Relaxed crystal structures

Na2MgMn2O6 (R-3), relaxed in r2SCAN+U:
{"group": "R-3", "cell": {"a": 5, "c": 16.613}, "sites": [["Na", "6c", 0, 0, 0.1657], ["Mg", "3a", 0, 0, 0], ["Mn", "6c", 0, 0, 0.3374], ["O", "18f", 0.0076, 0.3564, 0.9382]]}

La2MnPdO6 (R-3), relaxed in r2SCAN+U:
{"group": "R-3", "cell": {"a": 5.69, "c": 13.401}, "sites": [["La", "6c", 0, 0, 0.2493], ["Pd", "3a", 0, 0, 0], ["Mn", "3b", 0, 0, 0.5], ["O", "18f", 0.5776, 0.999, 0.2497]]}

TlMnO3 (R-3), relaxed in r2SCAN+U:
{"group": "R-3", "cell": {"a": 5.44, "c": 13.508}, "sites": [["Tl", "6c", 0, 0, 0.2538], ["Mn", "3a", 0, 0, 0], ["Mn", "3b", 0, 0, 0.5], ["O", "18f", 0.5975, 0.9883, 0.2493]]}
